Relaxed structures from a DFT study of these cases:
- interstitial Cl in ZrAl (Cmcm)
- off-center Cl on Zr's site in ZrAl (Cmcm)
- off-center Cl on Al's site in ZrAl (Cmcm)

They can include metastable forms and reference structures, such as a clean host or a free molecule. Learned potentials proposed many of the starting structures, and made any amorphous part.

A periodic cell (Al96ClZr96), relaxed in r2SCAN:
193
Lattice="0 0 -17.0987 10.111 -10.9044 -8.5494 -10.111 -10.9044 8.5494" pbc="T T T"
Zr 6.698 -12.654 -22.442
Al 8.369 -10.112 -22.442
Zr 5.049 -14.618 -20.305
Al 5.055 -11.674 -20.297
Al 8.365 -11.655 -20.295
Zr 6.728 -9.155 -20.284
Zr 1.685 -18.092 -18.173
Al 3.37 -15.585 -18.166
Zr 3.364 -12.643 -18.17
Al 1.685 -10.109 -18.165
Al 5.039 -10.133 -18.16
Al 8.427 -10.125 -18.158
Zr 5.079 -7.199 -18.172
Zr 1.685 -7.14 -18.16
Al 3.492 -4.698 -18.212
Zr 6.728 -12.643 -18.148
Zr 1.685 -3.756 -16.281
Zr -0.015 -20.083 -16.019
Al 0.014 -17.135 -16.03
Al 3.356 -17.135 -16.03
Zr 1.685 -14.614 -16.039
Zr 5.036 -14.62 -16.021
Al 1.685 -11.669 -16.033
Al 5.039 -11.682 -16.026
Al 8.428 -11.677 -16.025
Zr 0.001 -9.156 -16.018
Zr 3.369 -9.156 -16.018
Zr 6.735 -9.17 -16.031
Al -0.031 -6.22 -16.037
Al 3.401 -6.22 -16.037
Zr -1.67 -18.093 -13.893
Zr 1.685 -18.112 -13.893
Al -3.332 -15.591 -13.893
Al 0.021 -15.588 -13.893
Al 3.349 -15.588 -13.893
Zr -3.367 -12.645 -13.893
Zr 0.013 -12.642 -13.893
Zr 3.358 -12.642 -13.893
Zr 6.737 -12.645 -13.893
Al -1.684 -10.15 -13.893
Al 5.054 -10.15 -13.893
Al 1.685 -10.123 -13.893
Al 8.426 -10.127 -13.893
Zr -1.733 -7.253 -13.893
Zr 5.104 -7.253 -13.893
Zr 1.685 -7.191 -13.893
Al -3.394 -4.689 -13.893
Al -0.425 -4.749 -13.893
Al 3.795 -4.749 -13.893
Cl 1.685 -3.383 -13.893
Zr -0.071 -1.668 -13.893
Zr -0.015 -20.083 -11.767
Al -3.354 -17.131 -11.763
Al 0.014 -17.135 -11.756
Al 3.356 -17.135 -11.756
Zr -5.027 -14.615 -11.797
Zr -1.666 -14.62 -11.764
Zr 5.036 -14.62 -11.764
Al -5.057 -11.677 -11.761
Al -1.669 -11.682 -11.759
Al 1.685 -11.669 -11.752
Al 5.039 -11.682 -11.759
Al 8.428 -11.677 -11.761
Zr -3.365 -9.17 -11.755
Zr 0.001 -9.156 -11.768
Zr 3.369 -9.156 -11.768
Zr 6.735 -9.17 -11.755
Zr 1.685 -14.614 -11.747
Al -3.401 -6.226 -11.748
Al -0.031 -6.22 -11.748
Al 3.401 -6.22 -11.748
Zr -1.749 -3.678 -11.696
Zr 1.685 -3.756 -11.504
Zr -1.674 -18.098 -9.627
Zr 1.685 -18.092 -9.612
Al -3.342 -15.586 -9.639
Al 0 -15.585 -9.619
Al 3.37 -15.585 -9.619
Zr -6.723 -12.65 -9.611
Zr -3.357 -12.643 -9.638
Zr 0.007 -12.643 -9.616
Zr 3.364 -12.643 -9.616
Zr 6.728 -12.643 -9.638
Al -8.426 -10.12 -9.62
Al -5.057 -10.125 -9.627
Al -1.668 -10.133 -9.625
Al 1.685 -10.109 -9.62
Al 5.039 -10.133 -9.625
Al 8.427 -10.125 -9.627
Zr -5.066 -7.193 -9.609
Zr -1.709 -7.199 -9.613
Zr 5.079 -7.199 -9.613
Zr 1.685 -7.14 -9.625
Al -3.399 -4.681 -9.597
Al -0.122 -4.698 -9.574
Al 3.492 -4.698 -9.574
Zr -0.017 -1.746 -9.625
Zr 0.006 -20.071 -7.474
Al -3.34 -17.131 -7.488
Al 0.001 -17.129 -7.481
Al 3.37 -17.129 -7.481
Zr -4.992 -14.582 -7.54
Zr -1.678 -14.618 -7.48
Zr 1.685 -14.615 -7.492
Zr 5.049 -14.618 -7.48
Al -8.426 -11.656 -7.505
Al -4.994 -11.655 -7.49
Al -1.684 -11.674 -7.489
Al 1.685 -11.673 -7.48
Al 5.055 -11.674 -7.489
Al 8.365 -11.655 -7.49
Zr -6.726 -9.179 -7.469
Zr -3.357 -9.155 -7.501
Zr -0.001 -9.168 -7.475
Zr 3.371 -9.168 -7.475
Zr 6.728 -9.155 -7.501
Al -3.387 -6.227 -7.473
Al -0.014 -6.238 -7.469
Al 3.384 -6.238 -7.469
Zr 1.685 -3.731 -7.525
Zr -1.714 -3.711 -7.439
Zr -1.675 -18.093 -5.343
Zr 1.685 -18.105 -5.343
Al -3.346 -15.594 -5.343
Al 0.026 -15.578 -5.343
Al 3.345 -15.578 -5.343
Zr -3.328 -12.654 -5.343
Zr -6.67 -12.573 -5.343
Zr -0.015 -12.629 -5.343
Zr 3.385 -12.629 -5.343
Al -8.426 -10.142 -5.343
Al -4.999 -10.112 -5.343
Al -1.694 -10.125 -5.343
Al 1.685 -10.13 -5.343
Al 5.064 -10.125 -5.343
Zr -5.071 -7.188 -5.343
Zr -1.695 -7.186 -5.343
Zr 1.685 -7.194 -5.343
Zr 5.065 -7.186 -5.343
Al -3.408 -4.686 -5.343
Al 0.027 -4.674 -5.343
Al 3.344 -4.674 -5.343
Zr 0.002 -1.741 -5.343
Zr 0.006 -20.071 -3.212
Al -3.34 -17.131 -3.199
Al 0.001 -17.129 -3.206
Al 3.37 -17.129 -3.206
Zr -1.678 -14.618 -3.207
Zr 1.685 -14.615 -3.195
Al -8.426 -11.656 -3.181
Al -4.994 -11.655 -3.196
Al -1.684 -11.674 -3.198
Al 1.685 -11.673 -3.207
Zr -6.726 -9.179 -3.217
Zr -3.357 -9.155 -3.186
Zr -0.001 -9.168 -3.211
Zr 3.371 -9.168 -3.211
Al -3.387 -6.227 -3.214
Al -0.014 -6.238 -3.217
Al 3.384 -6.238 -3.217
Zr -1.714 -3.711 -3.247
Zr 1.685 -3.731 -3.161
Zr -4.992 -14.582 -3.146
Zr -1.674 -18.098 -1.06
Al 0 -15.585 -1.068
Zr -6.723 -12.65 -1.075
Zr 0.007 -12.643 -1.071
Al -8.426 -10.12 -1.067
Al -5.057 -10.125 -1.059
Al -1.668 -10.133 -1.061
Zr -5.066 -7.193 -1.077
Zr -1.709 -7.199 -1.073
Al -3.399 -4.681 -1.09
Al -0.122 -4.698 -1.113
Zr -0.017 -1.746 -1.062
Al -3.342 -15.586 -1.048
Zr -3.357 -12.643 -1.049
Zr -1.749 -3.678 1.009
Al -3.354 -17.131 1.077
Zr -5.027 -14.615 1.11
Zr -1.666 -14.62 1.077
Al -8.426 -11.689 1.062
Al -5.057 -11.677 1.074
Al -1.669 -11.682 1.072
Zr -6.747 -9.166 1.075
Zr -3.365 -9.17 1.068
Al -3.401 -6.226 1.061
Zr -6.743 -12.645 3.206
Al -8.426 -10.143 3.206
Al -5.056 -10.127 3.206
Zr -5.066 -7.188 3.206
Al -8.426 -11.689 5.35
Zr -6.747 -9.166 5.337

A periodic cell (Al96ClZr95), relaxed in r2SCAN:
192
Lattice="0 0 -17.0987 10.111 -10.9044 -8.5494 -10.111 -10.9044 8.5494" pbc="T T T"
Zr 6.721 -12.652 -22.442
Al 8.391 -10.133 -22.442
Zr 5.055 -14.619 -20.294
Al 5.049 -11.678 -20.3
Al 8.4 -11.685 -20.319
Zr 6.73 -9.165 -20.291
Zr 1.691 -18.098 -18.171
Al 3.351 -15.572 -18.177
Zr 3.374 -12.643 -18.159
Zr 6.739 -12.636 -18.166
Al 1.706 -10.132 -18.165
Al 5.036 -10.128 -18.162
Al 8.466 -10.134 -18.191
Zr 1.673 -7.183 -18.181
Al 3.383 -4.671 -18.169
Zr 5.058 -7.184 -18.147
Zr 5.059 -14.616 -16.051
Al 8.453 -11.684 -16.052
Zr -0.01 -9.175 -16.057
Zr 6.76 -9.175 -16.056
Al 3.331 -6.248 -16.051
Zr 1.647 -3.715 -16.1
Zr 0.047 -20.12 -15.978
Al 0.008 -17.15 -16.026
Al 3.372 -17.098 -16.035
Zr 1.681 -14.618 -16.023
Al 1.671 -11.688 -16.033
Al 5.067 -11.676 -16.023
Zr 3.365 -9.183 -16.007
Al 0.001 -6.227 -16.033
Zr -1.69 -18.102 -13.893
Zr 1.709 -18.084 -13.893
Al -3.365 -15.592 -13.893
Al -0.009 -15.592 -13.893
Al 3.386 -15.56 -13.893
Zr -3.356 -12.655 -13.893
Zr -0.016 -12.656 -13.893
Zr 3.366 -12.625 -13.893
Zr 6.764 -12.646 -13.893
Al 1.646 -10.16 -13.893
Al -1.659 -10.14 -13.893
Al 5.094 -10.112 -13.893
Al 8.413 -10.145 -13.893
Zr 1.64 -7.275 -13.893
Zr -1.681 -7.184 -13.893
Zr 5.049 -7.151 -13.893
Al 3.181 -4.849 -13.893
Al -3.384 -4.68 -13.893
Al 0.063 -4.667 -13.893
Zr 0.007 -1.706 -13.893
Zr 0.047 -20.12 -11.807
Al -3.379 -17.135 -11.755
Al 0.008 -17.15 -11.759
Al 3.372 -17.098 -11.751
Zr -5.048 -14.617 -11.765
Zr 1.681 -14.618 -11.763
Al -5.008 -11.673 -11.767
Al 1.671 -11.688 -11.752
Al 5.067 -11.676 -11.763
Zr 3.365 -9.183 -11.779
Zr -3.35 -9.148 -11.786
Al -3.361 -6.219 -11.757
Al 0.001 -6.227 -11.752
Zr -1.664 -3.713 -11.782
Zr -1.689 -14.627 -11.749
Zr 5.059 -14.616 -11.735
Al -1.707 -11.688 -11.739
Al 8.453 -11.684 -11.733
Zr -0.01 -9.175 -11.728
Zr 6.76 -9.175 -11.729
Al 3.331 -6.248 -11.734
Zr 1.647 -3.715 -11.685
Zr -6.741 -12.631 -9.706
Al -5.018 -10.106 -9.653
Zr 0.038 -1.737 -9.675
Zr -1.685 -18.101 -9.633
Zr 1.691 -18.098 -9.615
Al -3.369 -15.585 -9.615
Al 0.006 -15.586 -9.623
Al 3.351 -15.572 -9.608
Zr -3.401 -12.648 -9.559
Zr -0.004 -12.641 -9.612
Zr 3.374 -12.643 -9.627
Zr 6.739 -12.636 -9.619
Al -8.446 -10.142 -9.623
Al -1.726 -10.135 -9.602
Al 1.706 -10.132 -9.621
Al 5.036 -10.128 -9.624
Al 8.466 -10.134 -9.595
Zr -5.061 -7.168 -9.631
Zr -1.687 -7.204 -9.613
Zr 1.673 -7.183 -9.605
Zr 5.058 -7.184 -9.639
Al -3.341 -4.677 -9.622
Al -0.045 -4.685 -9.601
Al 3.383 -4.671 -9.617
Zr -6.737 -9.091 -7.569
Zr -0.014 -20.058 -7.469
Al -3.338 -17.143 -7.484
Al -0.006 -17.127 -7.49
Al 3.362 -17.13 -7.472
Zr -5.06 -14.671 -7.459
Zr -1.69 -14.603 -7.497
Zr 1.674 -14.617 -7.467
Zr 5.055 -14.619 -7.491
Al -1.652 -11.678 -7.463
Al 1.697 -11.676 -7.486
Al 5.049 -11.678 -7.485
Al 8.4 -11.685 -7.467
Al -5.198 -11.624 -7.528
Zr 0.01 -9.165 -7.499
Zr 3.372 -9.164 -7.473
Zr 6.73 -9.165 -7.494
Al -3.375 -6.24 -7.484
Al -0.011 -6.229 -7.472
Al 3.38 -6.225 -7.484
Zr -1.692 -3.713 -7.459
Zr 1.682 -3.721 -7.487
Al -8.229 -11.696 -7.437
Zr -3.405 -9.211 -7.427
Zr -1.662 -18.122 -5.343
Zr 1.667 -18.084 -5.343
Al -3.253 -15.614 -5.343
Al -0.022 -15.588 -5.343
Al 3.378 -15.576 -5.343
Cl -5.917 -13.363 -5.343
Zr -3.391 -12.596 -5.343
Zr 0.033 -12.648 -5.343
Zr 3.367 -12.636 -5.343
Al -8.282 -10.132 -5.343
Al -5.194 -10.081 -5.343
Al -1.627 -10.127 -5.343
Al 1.68 -10.126 -5.343
Al 5.061 -10.132 -5.343
Zr -5.069 -7.17 -5.343
Zr -1.693 -7.188 -5.343
Zr 1.692 -7.189 -5.343
Zr 5.053 -7.195 -5.343
Al -3.394 -4.681 -5.343
Al 0.009 -4.684 -5.343
Al 3.367 -4.673 -5.343
Zr -0.019 -1.75 -5.343
Zr -3.405 -9.211 -3.26
Zr -0.014 -20.058 -3.218
Al -3.338 -17.143 -3.203
Al -0.006 -17.127 -3.196
Al 3.362 -17.13 -3.214
Zr -5.06 -14.671 -3.228
Zr -1.69 -14.603 -3.19
Zr 1.674 -14.617 -3.219
Al -8.229 -11.696 -3.25
Al -1.652 -11.678 -3.224
Al 1.697 -11.676 -3.2
Al -5.198 -11.624 -3.159
Zr 0.01 -9.165 -3.188
Zr 3.372 -9.164 -3.214
Al -3.375 -6.24 -3.203
Al -0.011 -6.229 -3.215
Al 3.38 -6.225 -3.202
Zr -1.692 -3.713 -3.227
Zr 1.682 -3.721 -3.2
Zr -6.737 -9.091 -3.117
Zr -1.685 -18.101 -1.054
Al -3.369 -15.585 -1.071
Al 0.006 -15.586 -1.063
Zr -3.401 -12.648 -1.128
Zr -0.004 -12.641 -1.074
Al -8.446 -10.142 -1.064
Al -1.726 -10.135 -1.085
Zr -5.061 -7.168 -1.055
Zr -1.687 -7.204 -1.074
Al -3.341 -4.677 -1.065
Al -0.045 -4.685 -1.086
Zr -6.741 -12.631 -0.98
Al -5.018 -10.106 -1.034
Zr 0.038 -1.737 -1.011
Al -3.379 -17.135 1.068
Zr -5.048 -14.617 1.078
Zr -1.689 -14.627 1.063
Al -8.471 -11.676 1.082
Al -5.008 -11.673 1.08
Al -1.707 -11.688 1.052
Zr -6.744 -9.176 1.07
Zr -3.35 -9.148 1.1
Al -3.361 -6.219 1.07
Zr -1.664 -3.713 1.095
Zr -6.737 -12.626 3.206
Al -8.436 -10.125 3.206
Al -5.053 -10.125 3.206
Zr -5.05 -7.186 3.206
Al -8.471 -11.676 5.33
Zr -6.744 -9.176 5.342

A periodic cell (Al95ClZr96), relaxed in r2SCAN:
192
Lattice="0 0 -17.0987 10.111 -10.9044 -8.5494 -10.111 -10.9044 8.5494" pbc="T T T"
Zr 6.745 -12.634 -22.442
Al 8.433 -10.118 -22.442
Zr 5.057 -14.623 -20.307
Al 5.058 -11.681 -20.305
Al 8.409 -11.663 -20.295
Zr 6.735 -9.158 -20.311
Zr 1.684 -18.096 -18.159
Al 3.37 -15.586 -18.162
Zr 6.74 -12.652 -18.162
Zr 3.37 -12.642 -18.169
Al 1.669 -10.136 -18.164
Al 5.072 -10.136 -18.164
Al 8.392 -10.127 -18.152
Zr 1.691 -7.2 -18.167
Zr 5.05 -7.2 -18.167
Al 3.37 -4.676 -18.107
Zr -0.037 -20.05 -16.069
Al -0.01 -17.123 -16.027
Al 3.37 -17.141 -16.025
Zr 1.687 -14.623 -16.019
Zr 5.053 -14.623 -16.019
Al 1.686 -11.687 -16.03
Al 5.054 -11.687 -16.03
Al 8.427 -11.684 -16.026
Zr 0.006 -9.17 -16.002
Zr 3.37 -9.188 -16.036
Zr 6.734 -9.17 -16.002
Al 3.37 -6.279 -16.008
Al -0.008 -6.227 -16.023
Zr 1.694 -3.747 -15.916
Zr -1.705 -18.082 -13.893
Zr 1.674 -18.078 -13.893
Al -3.388 -15.572 -13.893
Al -0.022 -15.573 -13.893
Al 3.37 -15.587 -13.893
Zr 3.37 -12.652 -13.893
Zr -3.39 -12.64 -13.893
Zr 0.001 -12.639 -13.893
Zr 6.739 -12.639 -13.893
Al -1.712 -10.143 -13.893
Al 1.705 -10.143 -13.893
Al 5.036 -10.143 -13.893
Al 8.453 -10.143 -13.893
Zr -1.707 -7.218 -13.893
Zr 1.648 -7.209 -13.893
Zr 5.093 -7.209 -13.893
Al -3.358 -4.68 -13.893
Al -0.166 -4.695 -13.893
Cl 3.37 -3.852 -13.893
Zr -0.058 -1.736 -13.893
Zr 1.694 -3.747 -11.87
Al -0.01 -17.123 -11.758
Al 3.37 -17.141 -11.76
Zr 1.687 -14.623 -11.766
Zr 5.053 -14.623 -11.766
Al -1.686 -11.684 -11.76
Al 1.686 -11.687 -11.755
Al 5.054 -11.687 -11.755
Al 8.427 -11.684 -11.76
Zr 0.006 -9.17 -11.783
Zr 6.734 -9.17 -11.783
Al 3.37 -6.279 -11.777
Al -3.379 -6.23 -11.751
Al -0.008 -6.227 -11.762
Zr -0.037 -20.05 -11.717
Al -3.386 -17.121 -11.748
Zr -5.075 -14.617 -11.738
Zr -1.702 -14.623 -11.736
Al -5.078 -11.683 -11.74
Zr -3.381 -9.175 -11.741
Zr 3.37 -9.188 -11.749
Zr -1.716 -3.697 -11.715
Al 3.37 -4.676 -9.678
Zr -1.687 -18.087 -9.619
Zr 1.684 -18.096 -9.626
Al -3.405 -15.575 -9.593
Al 0.02 -15.586 -9.627
Al 3.37 -15.586 -9.623
Zr -6.741 -12.653 -9.562
Zr 0.001 -12.652 -9.623
Zr 6.74 -12.652 -9.623
Zr -3.364 -12.638 -9.62
Zr 3.37 -12.642 -9.616
Al -8.404 -10.131 -9.604
Al -5.077 -10.131 -9.604
Al -1.652 -10.127 -9.633
Al 1.669 -10.136 -9.621
Al 5.072 -10.136 -9.621
Al 8.392 -10.127 -9.633
Zr -5.055 -7.192 -9.61
Zr -1.683 -7.182 -9.617
Zr 1.691 -7.2 -9.619
Zr 5.05 -7.2 -9.619
Al -3.391 -4.682 -9.609
Al 0.035 -4.67 -9.643
Zr -0.006 -1.733 -9.617
Zr 0.01 -20.079 -7.495
Al -3.362 -17.131 -7.474
Al 0.009 -17.134 -7.485
Al 3.37 -17.131 -7.486
Zr -1.654 -14.601 -7.521
Zr 1.684 -14.623 -7.478
Zr 5.057 -14.623 -7.478
Al -8.488 -11.678 -7.469
Al -4.993 -11.678 -7.469
Al -1.668 -11.663 -7.49
Al 1.683 -11.681 -7.481
Al 5.058 -11.681 -7.481
Al 8.409 -11.663 -7.49
Zr 0.006 -9.158 -7.474
Zr 3.37 -9.167 -7.499
Zr 6.735 -9.158 -7.474
Zr -3.333 -9.146 -7.519
Al -3.36 -6.218 -7.478
Al 0.015 -6.217 -7.488
Al 3.37 -6.221 -7.491
Zr -1.669 -3.719 -7.5
Zr 1.705 -3.713 -7.498
Zr -5.064 -14.651 -7.366
Zr -6.741 -9.194 -7.422
Zr -1.663 -18.122 -5.343
Zr 1.688 -18.095 -5.343
Al -3.205 -15.6 -5.343
Al -0.013 -15.584 -5.343
Al 3.37 -15.582 -5.343
Zr -3.312 -12.641 -5.343
Zr -0.004 -12.634 -5.343
Zr 3.37 -12.646 -5.343
Zr -6.741 -12.32 -5.343
Al -8.56 -10.071 -5.343
Al -4.921 -10.071 -5.343
Al -1.692 -10.118 -5.343
Al 1.699 -10.129 -5.343
Al 5.041 -10.129 -5.343
Zr -5.045 -7.174 -5.343
Zr -1.666 -7.178 -5.343
Zr 1.687 -7.188 -5.343
Zr 5.053 -7.188 -5.343
Al -3.348 -4.668 -5.343
Al 0.018 -4.668 -5.343
Al 3.37 -4.681 -5.343
Zr 0.02 -1.736 -5.343
Zr -5.064 -14.651 -3.32
Zr -6.741 -9.194 -3.265
Zr 0.01 -20.079 -3.191
Al -3.362 -17.131 -3.213
Al 0.009 -17.134 -3.202
Al 3.37 -17.131 -3.201
Zr -1.654 -14.601 -3.166
Zr 1.684 -14.623 -3.208
Al -8.488 -11.678 -3.218
Al -4.993 -11.678 -3.218
Al -1.668 -11.663 -3.197
Al 1.683 -11.681 -3.206
Zr 0.006 -9.158 -3.213
Zr 3.37 -9.167 -3.188
Zr -3.333 -9.146 -3.168
Al -3.36 -6.218 -3.209
Al 0.015 -6.217 -3.198
Al 3.37 -6.221 -3.196
Zr -1.669 -3.719 -3.187
Zr 1.705 -3.713 -3.189
Zr -1.687 -18.087 -1.068
Al -3.405 -15.575 -1.094
Al 0.02 -15.586 -1.06
Zr -6.741 -12.653 -1.125
Zr 0.001 -12.652 -1.063
Zr -3.364 -12.638 -1.067
Al -8.404 -10.131 -1.083
Al -5.077 -10.131 -1.083
Al -1.652 -10.127 -1.054
Zr -5.055 -7.192 -1.077
Zr -1.683 -7.182 -1.07
Al -3.391 -4.682 -1.077
Zr -0.006 -1.733 -1.07
Al 0.035 -4.67 -1.043
Zr -1.702 -14.623 1.05
Zr -1.716 -3.697 1.028
Al -3.386 -17.121 1.061
Zr -5.075 -14.617 1.051
Al -8.404 -11.683 1.054
Al -5.078 -11.683 1.054
Al -1.686 -11.684 1.073
Zr -6.741 -9.162 1.069
Zr -3.381 -9.175 1.054
Al -3.379 -6.23 1.065
Zr -6.741 -12.649 3.206
Al -8.423 -10.134 3.206
Al -5.059 -10.134 3.206
Zr -5.058 -7.191 3.206
Zr -6.741 -9.162 5.343
Al -8.404 -11.683 5.358
